Relaxed structures from a DFT study of an O vacancy in amorphous Ga-Zn oxide (Ga:Zn = 1:2)

They can include metastable forms and reference structures, such as a clean host or a free molecule. Learned potentials proposed many of the starting structures, and made any amorphous part.

A periodic cell (Ga24O83Zn48, charge +2), relaxed in r2SCAN:
155
Lattice="12.67 0 0 0 12.67 0 0 0 12.67" pbc="T T T"
Ga 0.391 9.028 0.12
O 8.605 9.932 0.232
O 6.62 7.883 0.307
Zn 3.159 10.585 0.31
O 11.759 10.276 0.613
Zn 5.794 0.465 0.714
O 4.015 12.271 0.801
Zn 7.114 6.11 0.866
Zn 8.86 3.766 1.031
O 12.016 0.876 1.085
Zn 0.968 6.086 1.139
Zn 6.843 9.847 1.076
Ga 10.158 0.668 1.202
Zn 10.177 9.278 1.161
Ga 10.273 6.213 1.277
Zn 4.335 5.666 1.369
O 1.042 8.027 1.607
O 8.96 1.994 1.656
Zn 12.136 11.7 1.946
O 8.687 5.549 2.039
O 2.613 5.551 2.128
O 11.899 5.773 2.125
O 2.963 10.146 2.156
O 6.154 1.071 2.469
O 5.838 6.148 2.452
O 10.217 12.022 2.514
O 10.294 7.953 2.619
Zn 4.425 11.326 2.619
O 5.933 9.963 2.737
Ga 2.164 8.769 2.97
Ga 7.737 1.777 3.053
Zn 5.556 7.977 3.218
Zn 7.323 5.163 3.421
Zn 12.108 7.525 3.355
O 0.626 11.438 3.369
Zn 11.972 4.453 3.564
Ga 2.646 4.758 3.719
O 3.687 8.064 3.844
O 3.867 0.011 3.904
Zn 4.961 1.812 3.854
O 7.063 3.3 3.865
Zn 1.985 12.565 3.885
Zn 9.103 7.994 4.072
O 0.777 8.701 4.235
O 3.862 3.434 4.25
O 1.055 3.988 4.31
Ga 9.898 11.955 4.339
O 8.568 0.855 4.388
O 10.482 3.72 4.451
O 7.189 8.115 4.531
Zn 6.816 10.169 4.477
O 10.951 10.336 4.842
Ga 0.095 10.375 4.783
O 11.923 6.269 4.958
O 8.49 10.887 5.06
Zn 10.191 2.056 5.225
O 8.12 5.55 5.232
O 1.388 1.005 5.345
O 2.735 5.795 5.334
Zn 2.189 2.665 5.36
Zn 10.084 5.246 5.529
O 10.859 0.337 5.561
Ga 3.674 7.409 5.554
Zn 7.52 3.671 5.748
Zn 4.432 12.216 5.722
O 5.604 1.223 5.776
Zn 0.825 5.452 5.791
O 5.274 6.484 5.814
Zn 4.515 4.643 5.871
O 9.702 8.04 5.923
O 5.582 10.693 5.887
Ga 7.07 6.909 6.017
Zn 7.581 0.798 6.072
Ga 9.535 9.866 6.223
O 1.165 10.897 6.213
Zn 11.506 7.473 6.461
O 8.735 2.461 6.678
O 3.294 3.157 6.927
O 5.963 3.796 6.902
Ga 1.468 12.643 6.854
O 3.254 8.378 7.027
Ga 4.874 2.184 7.178
O 3.314 0.051 7.275
Zn 11.165 12.439 7.348
O 10.632 5.732 7.359
Zn 1.625 9.388 7.393
Ga 6.525 10.777 7.438
O 7.91 9.56 7.507
O 0.808 4.883 7.6
O 12.566 8.507 7.646
O 10.432 10.646 7.651
O 7.403 12.392 7.669
O 7.457 6.711 7.806
O 0.226 0.229 8.176
Ga 9.555 2.571 8.35
Zn 2.334 4.056 8.316
O 11.324 3.033 8.359
Ga 11.842 4.774 8.416
Zn 9.318 6.548 8.441
Zn 4.414 8.714 8.474
Ga 11.434 9.491 8.698
O 10 0.782 8.773
Zn 6.649 3.756 8.767
Zn 3.665 11.653 8.809
O 5.539 2.095 8.872
O 5.327 10.431 8.852
O 2.34 10.215 9.123
Ga 8.508 9.342 9.222
Ga 8.486 12.517 9.152
O 10.066 8.285 9.266
Zn 12.102 1.444 9.498
O 8.431 3.456 9.478
Ga 6.831 6.633 9.565
O 5.053 7.346 9.717
O 3.019 4.264 10.002
O 5.869 5.009 10.061
O 11.809 5.609 10.065
O 8.807 10.931 10.106
O 11.947 10.272 10.208
Zn 1.01 11.162 10.215
O 8.559 6.258 10.266
O 7.28 8.52 10.32
Ga 5.742 1.102 10.351
Ga 4.027 5.782 10.399
O 2.608 7.025 10.421
O 4.279 12.575 10.458
O 7.406 0.37 10.552
Zn 2.627 8.896 10.659
Zn 0.907 6.321 10.77
Zn 10.865 7.251 10.871
Zn 5.375 10.994 10.92
O 12.081 2.513 11.105
Zn 8.76 4.541 11.082
O 0.173 12.644 11.082
Zn 5.549 8.256 11.44
O 4.26 9.591 11.614
Zn 11.297 11.461 11.578
Zn 11.833 4.289 11.671
O 12.563 7.7 11.684
Zn 2.422 3.832 11.842
Zn 5.711 3.832 11.807
Ga 8.268 11.541 11.837
Zn 8.333 8.122 11.918
O 1.64 10.06 11.916
O 5.327 1.925 11.974
Zn 3.453 0.85 12.096
O 4.188 5.061 12.243
Ga 0.306 1.399 12.251
O 0.922 4.973 12.262
O 9.778 12.496 12.267
O 2.041 2.028 12.395
O 6.521 11.449 12.499
O 7.362 4.432 12.566
O 10.186 4.704 12.583
O 9.985 7.517 12.641

A periodic cell (Ga24O83Zn48, charge +2), relaxed in HSE06:
155
Lattice="12.67 0 0 0 12.67 0 0 0 12.67" pbc="T T T"
Ga 0.4 9.023 0.131
O 8.612 9.927 0.229
O 6.629 7.879 0.293
Zn 3.175 10.571 0.319
O 11.77 10.266 0.625
Zn 5.803 0.469 0.71
O 4.028 12.265 0.797
Zn 7.117 6.108 0.866
Zn 8.859 3.762 1.014
O 12.011 0.883 1.081
Zn 6.843 9.841 1.066
Ga 10.158 0.675 1.204
Zn 0.967 6.07 1.155
Zn 10.185 9.262 1.15
Ga 10.273 6.201 1.268
Zn 4.325 5.657 1.378
O 1.059 8.015 1.6
O 8.961 1.996 1.66
O 8.691 5.543 2.027
Zn 12.132 11.708 1.952
O 2.61 5.515 2.134
O 11.891 5.766 2.128
O 2.972 10.13 2.159
O 5.84 6.149 2.441
O 6.158 1.084 2.464
O 10.223 12.04 2.52
O 10.287 7.949 2.619
Zn 4.421 11.319 2.621
O 5.942 9.958 2.733
Ga 2.162 8.763 2.966
Ga 7.737 1.779 3.054
Zn 5.553 7.977 3.218
Zn 7.335 5.165 3.414
Zn 12.094 7.518 3.364
O 0.637 11.438 3.362
Zn 11.972 4.44 3.563
Ga 2.64 4.738 3.725
Zn 4.949 1.79 3.849
O 3.678 8.05 3.839
O 3.862 0.001 3.907
O 7.079 3.305 3.859
Zn 1.974 12.587 3.884
Zn 9.105 8.013 4.081
O 0.768 8.708 4.215
O 3.854 3.421 4.25
O 1.053 3.979 4.318
Ga 9.9 11.957 4.339
O 8.557 0.852 4.388
O 10.491 3.722 4.464
O 7.186 8.113 4.532
Zn 6.816 10.166 4.481
O 10.96 10.348 4.844
Ga 0.101 10.38 4.774
O 11.931 6.27 4.97
O 8.503 10.872 5.042
Zn 10.174 2.055 5.225
O 8.123 5.557 5.23
O 2.735 5.785 5.328
O 1.388 1.004 5.353
Zn 2.184 2.662 5.376
Zn 10.092 5.25 5.533
Ga 3.668 7.399 5.546
O 10.848 0.339 5.559
Zn 7.52 3.679 5.741
Zn 4.424 12.219 5.731
O 5.594 1.228 5.782
Zn 0.827 5.438 5.796
O 5.269 6.48 5.8
Zn 4.513 4.639 5.861
O 9.715 8.057 5.923
O 5.594 10.708 5.888
Ga 7.061 6.903 6.005
Zn 7.574 0.804 6.076
Ga 9.544 9.877 6.224
O 1.152 10.892 6.215
Zn 11.506 7.476 6.471
O 8.728 2.468 6.678
O 3.297 3.155 6.934
O 5.964 3.803 6.897
Ga 1.459 12.633 6.854
O 3.255 8.372 7.014
Ga 4.884 2.203 7.175
O 3.294 0.023 7.276
Zn 11.155 12.448 7.349
O 10.628 5.74 7.367
Zn 1.626 9.385 7.398
Ga 6.529 10.782 7.439
O 7.919 9.578 7.509
O 0.799 4.867 7.605
O 10.439 10.646 7.65
O 12.564 8.51 7.659
O 7.405 12.393 7.671
O 7.445 6.731 7.793
O 0.216 0.252 8.161
Ga 9.544 2.574 8.349
Zn 2.33 4.045 8.322
O 11.304 3.047 8.37
Ga 11.835 4.781 8.418
Zn 9.306 6.572 8.428
Zn 4.424 8.71 8.456
Ga 11.431 9.497 8.702
O 9.982 0.79 8.772
Zn 6.64 3.756 8.771
O 5.328 10.429 8.84
Zn 3.665 11.643 8.814
O 5.531 2.098 8.869
O 2.342 10.205 9.132
Ga 8.507 9.351 9.22
Ga 8.475 12.526 9.159
O 10.062 8.296 9.272
Zn 12.103 1.459 9.489
O 8.421 3.453 9.473
Ga 6.824 6.637 9.549
O 5.053 7.345 9.712
O 3.012 4.272 10.007
O 5.862 5.018 10.052
O 11.815 5.611 10.065
O 8.792 10.939 10.105
O 8.544 6.262 10.247
O 11.935 10.281 10.208
Zn 1.007 11.133 10.244
Ga 5.736 1.108 10.346
O 7.283 8.522 10.308
Ga 4.027 5.78 10.406
O 2.62 7.026 10.437
O 7.392 0.373 10.549
O 4.283 12.579 10.454
Zn 2.641 8.896 10.673
Zn 0.913 6.329 10.787
Zn 10.878 7.253 10.871
Zn 5.376 11.008 10.927
O 12.11 2.511 11.101
Zn 8.747 4.552 11.071
O 0.191 12.637 11.099
Zn 5.557 8.255 11.427
O 4.278 9.596 11.617
Zn 11.313 11.468 11.597
Zn 11.837 4.285 11.661
O 12.568 7.715 11.679
Zn 2.412 3.83 11.842
Zn 5.708 3.837 11.81
Ga 8.28 11.531 11.842
Zn 8.334 8.128 11.909
O 1.649 10.05 11.931
O 5.326 1.927 11.968
Zn 3.464 0.857 12.108
O 4.198 5.067 12.245
Ga 0.315 1.395 12.252
O 0.92 4.976 12.265
O 9.777 12.494 12.277
O 2.044 2.027 12.411
O 6.538 11.452 12.5
O 7.362 4.431 12.558
O 10.188 4.698 12.573
O 9.983 7.503 12.637

A periodic cell (Ga24O83Zn48), relaxed in r2SCAN:
155
Lattice="12.67 0 0 0 12.67 0 0 0 12.67" pbc="T T T"
Ga 0.535 9.187 0.031
O 8.624 9.951 0.09
Zn 3.491 10.705 0.11
O 6.547 11.6 0.139
O 6.67 7.881 0.352
O 11.83 10.337 0.598
Zn 5.619 0.514 0.783
Zn 7.09 6.083 0.904
O 3.697 12.499 0.901
Zn 10.204 9.33 1.042
Zn 6.841 9.839 0.962
O 11.903 1.017 1.053
Zn 8.845 3.815 1.069
Ga 10.071 0.715 1.188
Zn 1.038 6.095 1.269
Ga 10.303 6.293 1.31
O 1.338 8.048 1.361
Zn 4.29 5.62 1.647
O 8.909 2.043 1.683
Zn 12.126 11.809 1.891
O 8.736 5.603 2.072
O 3.152 10.211 2.051
O 2.557 5.263 2.224
O 11.935 5.888 2.186
O 6.135 1.062 2.525
O 10.245 12.095 2.506
Zn 2.541 12.21 2.489
O 5.923 6.064 2.56
O 10.356 8.045 2.596
Ga 2.284 8.791 2.785
O 6.191 9.726 2.787
Zn 4.73 10.861 3.025
Ga 7.695 1.797 3.086
O 0.822 11.822 3.171
Zn 5.729 7.836 3.334
Zn 7.459 5.185 3.505
Zn 12.124 7.658 3.457
Zn 11.976 4.604 3.672
O 3.743 8.015 3.678
Ga 2.595 4.32 3.763
Zn 4.839 1.513 3.875
O 7.141 3.345 3.894
O 0.841 8.965 3.947
O 3.938 12.316 3.904
O 3.37 2.705 4
Zn 9.202 8.03 4.075
Ga 10.022 12.075 4.343
O 8.609 0.903 4.405
O 0.923 3.823 4.473
O 10.447 3.864 4.496
Zn 7.055 10.115 4.524
O 7.351 8.1 4.624
Ga 0.356 10.694 4.578
O 11.216 10.566 4.791
O 12.178 6.348 4.994
O 8.71 10.88 5.002
Zn 10.147 2.171 5.232
O 2.889 5.537 5.208
Zn 1.969 2.188 5.353
O 8.098 5.558 5.368
Ga 3.591 7.292 5.365
O 10.925 0.494 5.59
Zn 10.013 5.242 5.701
O 5.289 6.619 5.723
O 5.61 1.155 5.766
Zn 7.38 3.675 5.795
Zn 0.982 5.315 5.817
O 9.993 8.138 5.842
O 5.738 10.685 5.813
Zn 4.423 12.099 5.771
Zn 7.57 0.882 6.072
Ga 7.052 6.945 6.101
O 1.323 11.154 6.091
Ga 9.789 9.94 6.179
Zn 4.453 4.883 6.502
Zn 11.706 7.489 6.5
O 2.622 8.118 6.636
Ga 1.557 0.3 6.708
O 8.751 2.562 6.696
O 3.202 3.029 6.916
O 5.891 3.69 6.969
Ga 4.704 1.962 7.21
O 3.482 0.163 7.319
Zn 1.707 9.692 7.279
Zn 11.294 12.507 7.349
O 10.655 5.847 7.418
O 8.108 9.631 7.441
Ga 6.657 10.802 7.389
O 10.68 10.661 7.625
O 7.588 12.411 7.608
O 0.902 5.201 7.759
O 0.098 8.461 7.773
O 7.458 6.755 7.877
O 3.64 5.693 8.061
Zn 2.082 6.952 8.063
O 0.353 0.274 8.183
Ga 9.614 2.65 8.343
O 11.392 3.149 8.319
Zn 2.501 4.024 8.373
Ga 11.883 4.894 8.47
Zn 9.31 6.628 8.527
Ga 11.587 9.485 8.74
O 10.058 0.877 8.798
Zn 6.622 3.578 8.801
O 5.473 10.68 8.766
O 5.546 1.913 8.872
Zn 3.79 11.695 8.886
O 2.32 10.366 9.053
Ga 8.648 9.485 9.184
Ga 8.506 12.63 9.179
O 10.148 8.341 9.277
Zn 12.201 1.532 9.447
O 8.477 3.52 9.475
Ga 6.795 6.663 9.632
Ga 4.045 5.802 9.874
O 5.865 4.938 9.984
O 2.45 7.163 10.005
O 11.779 5.712 10.114
O 5.134 7.365 10.057
O 8.918 11.054 10.107
O 2.983 4.266 10.229
O 7.35 8.674 10.191
Zn 5.534 9.432 10.154
O 12.009 10.347 10.229
Zn 1.025 11.348 10.154
Ga 5.638 0.965 10.432
O 8.509 6.352 10.364
Zn 2.683 9.035 10.506
O 7.387 0.392 10.593
O 4.097 12.609 10.579
Zn 0.935 6.439 10.882
Zn 10.891 7.366 10.917
O 0.046 0.091 11.037
O 12.37 2.727 10.999
Zn 8.695 4.582 11.106
Zn 11.181 11.516 11.495
O 12.601 7.893 11.609
Zn 11.774 4.392 11.675
O 4.338 9.319 11.689
Zn 2.046 3.725 11.751
Zn 5.604 3.973 11.794
Ga 8.134 11.642 11.841
Zn 8.258 8.128 11.852
O 1.786 10.24 11.853
Zn 3.343 0.99 12.008
O 5.245 2.016 11.979
Zn 4.971 7.515 12.097
Ga 0.217 1.461 12.25
O 0.86 5.116 12.31
O 9.715 12.543 12.266
O 4.562 5.636 12.439
O 1.925 2.051 12.606
O 7.351 4.422 12.578
O 10.175 4.744 12.622
O 9.977 7.554 12.641

A periodic cell (Ga24O83Zn48), relaxed in HSE06:
155
Lattice="12.67 0 0 0 12.67 0 0 0 12.67" pbc="T T T"
Ga 0.534 9.178 0.045
O 8.634 9.951 0.093
Zn 3.488 10.691 0.111
O 6.564 11.596 0.15
O 6.681 7.875 0.351
O 11.838 10.33 0.611
Zn 5.629 0.507 0.786
Zn 7.088 6.076 0.912
O 3.705 12.486 0.898
O 11.903 1.019 1.042
Zn 10.21 9.318 1.043
Zn 6.864 9.838 0.978
Zn 8.849 3.811 1.053
Ga 10.074 0.72 1.19
Zn 1.038 6.083 1.276
Ga 10.3 6.284 1.303
O 1.337 8.042 1.369
Zn 4.297 5.602 1.649
O 8.919 2.046 1.692
Zn 12.125 11.818 1.897
O 8.739 5.595 2.066
O 3.147 10.201 2.053
O 2.564 5.257 2.226
O 11.928 5.883 2.18
O 6.139 1.091 2.515
O 10.252 12.111 2.512
Zn 2.552 12.212 2.498
O 5.925 6.064 2.566
O 10.348 8.041 2.599
Ga 2.276 8.789 2.79
O 6.196 9.723 2.796
Zn 4.717 10.836 3.026
Ga 7.7 1.799 3.087
O 0.828 11.817 3.168
Zn 5.726 7.833 3.347
Zn 7.467 5.182 3.503
Zn 12.116 7.656 3.459
Zn 11.97 4.597 3.666
O 3.735 8.024 3.69
Ga 2.591 4.318 3.761
Zn 4.843 1.515 3.874
O 7.155 3.345 3.894
O 0.834 8.972 3.94
O 3.953 12.312 3.899
O 3.369 2.709 3.979
Zn 9.202 8.05 4.086
Ga 10.025 12.075 4.342
O 8.596 0.895 4.406
O 0.921 3.826 4.459
O 10.454 3.865 4.509
Zn 7.054 10.11 4.539
O 7.347 8.096 4.633
Ga 0.362 10.7 4.578
O 11.225 10.58 4.798
O 12.178 6.351 4.995
O 8.724 10.863 4.984
Zn 10.127 2.17 5.23
O 2.885 5.536 5.2
Zn 1.962 2.178 5.323
O 8.095 5.563 5.369
Ga 3.585 7.288 5.368
O 10.918 0.499 5.58
Zn 10.009 5.243 5.705
O 5.281 6.62 5.722
O 5.605 1.163 5.768
Zn 7.377 3.68 5.793
Zn 0.978 5.308 5.807
O 10.002 8.157 5.843
O 5.745 10.695 5.82
Zn 4.428 12.106 5.768
Zn 7.562 0.879 6.079
Ga 7.041 6.94 6.098
O 1.325 11.15 6.091
Ga 9.799 9.952 6.18
Zn 4.447 4.874 6.5
Zn 11.705 7.49 6.502
O 2.615 8.11 6.636
Ga 1.559 0.296 6.706
O 8.745 2.566 6.697
O 3.204 3.025 6.921
O 5.89 3.69 6.964
Ga 4.696 1.958 7.212
O 3.484 0.161 7.319
Zn 1.701 9.688 7.285
Zn 11.287 12.52 7.342
O 10.65 5.851 7.421
O 8.11 9.648 7.448
Ga 6.655 10.804 7.397
O 10.674 10.673 7.626
O 7.582 12.411 7.617
O 0.894 5.201 7.752
O 0.08 8.484 7.77
O 7.452 6.772 7.87
O 3.644 5.685 8.061
Zn 2.099 6.942 8.065
O 0.342 0.302 8.163
Ga 9.606 2.651 8.344
O 11.376 3.163 8.329
Zn 2.495 4.026 8.37
Ga 11.878 4.902 8.467
Zn 9.304 6.651 8.518
Ga 11.575 9.5 8.739
O 10.042 0.883 8.797
Zn 6.614 3.572 8.795
O 5.464 10.667 8.759
O 5.544 1.909 8.867
Zn 3.79 11.693 8.889
O 2.318 10.366 9.059
Ga 8.644 9.492 9.186
Ga 8.498 12.633 9.185
O 10.143 8.354 9.282
Zn 12.2 1.538 9.444
O 8.469 3.511 9.472
Ga 6.796 6.657 9.622
Ga 4.051 5.793 9.868
O 5.865 4.937 9.977
O 2.455 7.156 10.004
O 11.785 5.713 10.109
O 5.14 7.353 10.054
Zn 5.543 9.423 10.148
O 8.902 11.058 10.11
O 2.984 4.268 10.227
O 7.355 8.672 10.189
O 11.994 10.35 10.231
Zn 1.024 11.319 10.19
O 8.503 6.351 10.349
Ga 5.635 0.969 10.429
Zn 2.689 9.028 10.503
O 7.379 0.388 10.594
O 4.095 12.624 10.57
Zn 0.935 6.444 10.884
Zn 10.901 7.371 10.916
O 0.053 0.09 11.041
O 12.375 2.723 11.002
Zn 8.687 4.586 11.096
Zn 11.189 11.524 11.508
O 12.607 7.899 11.609
Zn 2.039 3.728 11.746
Zn 11.781 4.393 11.668
O 4.338 9.313 11.678
Zn 5.61 3.975 11.796
Ga 8.138 11.642 11.845
Zn 8.26 8.136 11.854
O 1.784 10.223 11.862
Zn 3.362 0.995 12.024
O 5.249 2.014 11.976
Zn 4.991 7.512 12.087
Ga 0.222 1.46 12.246
O 0.863 5.12 12.308
O 9.712 12.544 12.276
O 4.58 5.634 12.45
O 1.926 2.05 12.594
O 7.356 4.42 12.573
O 10.18 4.74 12.614
O 9.979 7.546 12.639

A periodic cell (Ga24O83Zn48), relaxed in r2SCAN:
155
Lattice="12.67 0 0 0 12.67 0 0 0 12.67" pbc="T T T"
O 2.013 1.876 0.014
Ga 0.451 9.044 0.063
O 8.44 9.964 0.165
Zn 3.485 10.477 0.157
O 11.778 10.274 0.546
O 7.297 12.271 0.593
Zn 5.843 0.826 0.702
Zn 7.158 6.202 0.731
O 4.29 12.193 0.714
Zn 10.143 9.287 0.948
O 11.931 0.894 1.127
Zn 8.858 3.822 1.056
Ga 10.053 0.651 1.178
Zn 1.012 6.054 1.207
Ga 10.266 6.303 1.242
Zn 4.322 5.736 1.414
Zn 7.131 10.609 1.437
O 1.131 8.011 1.522
O 8.987 2.057 1.694
Zn 12.066 11.686 1.902
O 8.691 5.625 1.993
O 2.97 10.204 2.012
O 11.892 5.817 2.117
O 2.641 5.447 2.161
O 5.915 6.262 2.389
O 6.099 1.23 2.55
O 10.36 8.029 2.522
Zn 4.402 11.385 2.547
O 10.139 11.985 2.478
O 5.967 10.04 2.759
Ga 2.196 8.838 2.855
Ga 7.718 1.869 3.063
Zn 5.645 8.048 3.205
Zn 12.147 7.548 3.309
O 0.602 11.472 3.3
Zn 7.369 5.3 3.411
Zn 12.003 4.513 3.578
O 3.72 8.117 3.712
Ga 2.727 4.627 3.756
Zn 4.866 1.709 3.897
O 7.211 3.444 3.864
Zn 1.945 12.592 3.892
O 3.827 12.578 3.945
Zn 9.244 8.142 4.025
O 3.64 3.112 4.118
O 0.802 8.758 4.115
Ga 9.891 11.992 4.322
O 8.572 0.906 4.369
O 1.04 4.025 4.376
O 10.515 3.77 4.459
O 7.329 8.219 4.463
Zn 6.855 10.221 4.497
Ga 0.088 10.395 4.708
O 10.945 10.343 4.775
O 12.012 6.318 4.953
O 8.529 10.92 5.076
Zn 10.184 2.092 5.192
O 8.154 5.654 5.249
O 1.292 0.982 5.343
O 2.897 5.71 5.296
Zn 2.19 2.603 5.384
Ga 3.638 7.441 5.402
Zn 10.104 5.298 5.518
O 10.839 0.362 5.558
Zn 7.525 3.776 5.748
O 5.363 6.782 5.723
O 5.613 1.188 5.781
Zn 0.939 5.462 5.778
Zn 4.434 12.153 5.759
O 9.779 8.072 5.904
O 5.638 10.677 5.891
Ga 7.173 7.09 6
Zn 7.594 0.879 6.058
Ga 9.589 9.902 6.241
O 1.062 10.931 6.185
Zn 11.584 7.497 6.458
Zn 4.689 5.191 6.631
O 8.78 2.557 6.673
O 2.764 8.122 6.814
O 5.975 3.793 6.922
Ga 1.483 12.652 6.86
Ga 4.877 2.195 7.147
O 3.163 2.832 7.056
O 10.69 5.76 7.341
O 3.284 12.516 7.264
Zn 1.681 9.574 7.388
Ga 6.613 10.802 7.419
Zn 11.191 12.464 7.35
O 8.034 9.604 7.515
O 10.607 10.612 7.622
O 7.573 12.395 7.582
O 0.947 5.16 7.718
O 0.029 8.396 7.721
O 7.46 6.762 7.79
Zn 2.187 6.838 8.109
O 0.24 0.276 8.168
O 3.716 5.59 8.193
Ga 9.669 2.606 8.319
O 11.447 3.093 8.363
Zn 2.545 3.978 8.425
Ga 11.915 4.859 8.428
Zn 9.326 6.587 8.366
Ga 11.555 9.439 8.707
O 10.044 0.821 8.774
O 5.649 1.929 8.797
Zn 6.742 3.578 8.796
O 5.502 10.688 8.847
Zn 3.768 11.595 8.894
O 2.361 10.211 9.139
Ga 8.491 12.585 9.146
O 10.137 8.29 9.232
Ga 8.647 9.421 9.25
Zn 12.26 1.5 9.503
O 8.533 3.383 9.505
Ga 6.87 6.619 9.586
O 5.954 4.9 9.96
O 5.188 7.309 10.004
O 11.782 5.623 10.095
Ga 4.067 5.719 10.079
O 2.436 7.019 10.074
Zn 5.533 9.317 10.094
O 8.951 11.025 10.11
O 8.624 6.222 10.174
O 12.054 10.233 10.213
O 3.025 4.118 10.274
O 7.386 8.597 10.272
Zn 1.118 11.147 10.301
Ga 5.604 0.972 10.351
O 4.05 0 10.476
O 7.329 0.291 10.546
Zn 2.797 8.849 10.565
Zn 0.85 6.38 10.899
Zn 10.692 7.21 10.889
O 12.443 2.602 11.098
Zn 8.716 4.541 11.079
O 0.194 12.643 11.077
Zn 11.28 11.449 11.456
Zn 5.67 3.948 11.735
Zn 11.797 4.298 11.672
O 4.445 9.158 11.731
Zn 2.045 3.544 11.756
O 12.415 7.687 11.767
Ga 8.266 11.737 11.806
O 5.286 2.035 11.899
O 1.794 9.984 11.886
Zn 3.413 0.753 12.134
Zn 5.423 7.468 12.072
O 4.519 5.642 12.193
Zn 7.887 8.161 12.155
O 9.89 12.558 12.175
Ga 0.288 1.308 12.337
O 0.899 4.991 12.305
O 7.369 4.396 12.564
O 10.192 4.746 12.576
O 9.77 7.562 12.595

A periodic cell (Ga24O83Zn48), relaxed in HSE06:
155
Lattice="12.67 0 0 0 12.67 0 0 0 12.67" pbc="T T T"
O 2.016 1.882 0.011
Ga 0.462 9.043 0.068
O 8.458 9.958 0.166
Zn 3.488 10.47 0.154
O 11.79 10.266 0.56
O 7.279 12.248 0.575
Zn 5.84 0.814 0.707
Zn 7.162 6.181 0.732
O 4.277 12.193 0.716
Zn 8.866 3.811 1.042
Zn 10.152 9.272 0.959
O 11.939 0.9 1.122
Ga 10.066 0.658 1.186
Zn 1.014 6.044 1.22
Ga 10.266 6.286 1.241
Zn 4.327 5.714 1.427
Zn 7.132 10.589 1.421
O 1.15 8.001 1.507
O 8.993 2.053 1.702
Zn 12.075 11.694 1.907
O 8.699 5.609 1.989
O 2.986 10.174 2.005
O 11.889 5.815 2.123
O 2.644 5.417 2.161
O 5.919 6.263 2.387
O 6.103 1.26 2.539
O 10.345 8.023 2.537
Zn 4.392 11.371 2.546
O 10.158 12.003 2.488
Ga 2.195 8.825 2.847
O 5.977 10.037 2.758
Ga 7.721 1.872 3.067
Zn 5.638 8.05 3.199
Zn 12.125 7.543 3.324
O 0.623 11.472 3.292
Zn 7.38 5.298 3.409
Zn 11.999 4.502 3.58
O 3.711 8.101 3.711
Ga 2.715 4.604 3.753
Zn 4.859 1.692 3.892
O 7.224 3.446 3.865
Zn 1.939 12.621 3.892
O 3.825 12.566 3.943
Zn 9.227 8.155 4.038
O 3.62 3.089 4.103
O 0.794 8.764 4.09
Ga 9.901 11.992 4.325
O 8.562 0.901 4.371
O 1.034 4.019 4.379
O 10.518 3.776 4.473
O 7.313 8.214 4.476
Zn 6.851 10.215 4.506
Ga 0.103 10.403 4.698
O 10.966 10.361 4.786
O 12.015 6.32 4.966
O 8.545 10.899 5.049
Zn 10.162 2.096 5.192
O 2.9 5.691 5.285
O 8.152 5.661 5.253
O 1.292 0.984 5.352
Zn 2.19 2.602 5.399
Ga 3.63 7.423 5.395
Zn 10.107 5.305 5.525
O 10.83 0.37 5.557
Zn 7.521 3.783 5.747
O 5.349 6.774 5.734
O 5.606 1.194 5.785
Zn 0.94 5.454 5.777
Zn 4.429 12.155 5.761
O 9.79 8.091 5.904
O 5.646 10.691 5.896
Ga 7.154 7.081 6
Zn 7.587 0.881 6.063
Ga 9.596 9.913 6.242
O 1.071 10.93 6.177
Zn 11.581 7.502 6.467
Zn 4.668 5.173 6.62
O 8.774 2.563 6.677
O 2.735 8.1 6.791
O 5.972 3.794 6.92
Ga 1.48 12.645 6.859
O 3.174 2.839 7.062
Ga 4.883 2.199 7.151
O 3.275 12.511 7.263
Zn 11.185 12.476 7.349
O 10.684 5.768 7.352
Zn 1.678 9.567 7.386
Ga 6.613 10.805 7.423
O 8.039 9.621 7.517
O 10.599 10.624 7.625
O 7.573 12.394 7.585
O 0.939 5.158 7.718
O 0.012 8.42 7.724
O 7.455 6.778 7.787
Zn 2.202 6.83 8.115
O 0.236 0.291 8.156
O 3.717 5.58 8.195
Ga 9.662 2.61 8.319
O 11.434 3.105 8.369
Zn 2.542 3.978 8.433
Ga 11.91 4.865 8.428
Zn 9.319 6.608 8.37
Ga 11.543 9.456 8.71
O 10.03 0.83 8.773
O 5.651 1.93 8.797
Zn 6.737 3.579 8.797
O 5.495 10.682 8.838
Zn 3.766 11.596 8.895
O 2.359 10.212 9.136
Ga 8.485 12.589 9.148
O 10.133 8.305 9.24
Ga 8.643 9.431 9.248
Zn 12.256 1.505 9.501
O 8.531 3.392 9.497
Ga 6.864 6.618 9.579
O 5.951 4.903 9.959
O 5.188 7.304 9.998
O 11.787 5.624 10.093
Ga 4.073 5.714 10.074
O 2.444 7.017 10.074
Zn 5.544 9.318 10.092
O 8.933 11.032 10.111
O 8.609 6.229 10.17
O 12.039 10.252 10.209
O 3.026 4.122 10.28
O 7.386 8.602 10.264
Zn 1.109 11.133 10.309
Ga 5.605 0.977 10.35
O 4.051 0.015 10.467
O 7.329 0.298 10.545
Zn 2.796 8.851 10.561
Zn 0.855 6.381 10.9
Zn 10.717 7.228 10.89
O 12.447 2.599 11.099
Zn 8.711 4.55 11.072
O 0.204 12.645 11.086
Zn 11.298 11.458 11.484
Zn 5.671 3.949 11.738
Zn 11.805 4.299 11.665
O 12.436 7.709 11.745
O 4.448 9.16 11.719
Zn 2.048 3.557 11.768
Ga 8.273 11.743 11.806
O 5.287 2.031 11.899
O 1.795 9.983 11.886
Zn 3.427 0.768 12.134
Zn 5.412 7.463 12.057
Zn 7.913 8.161 12.136
O 4.527 5.635 12.206
O 9.89 12.559 12.191
Ga 0.298 1.313 12.335
O 0.898 4.999 12.306
O 7.375 4.38 12.558
O 10.198 4.737 12.573
O 9.791 7.549 12.601
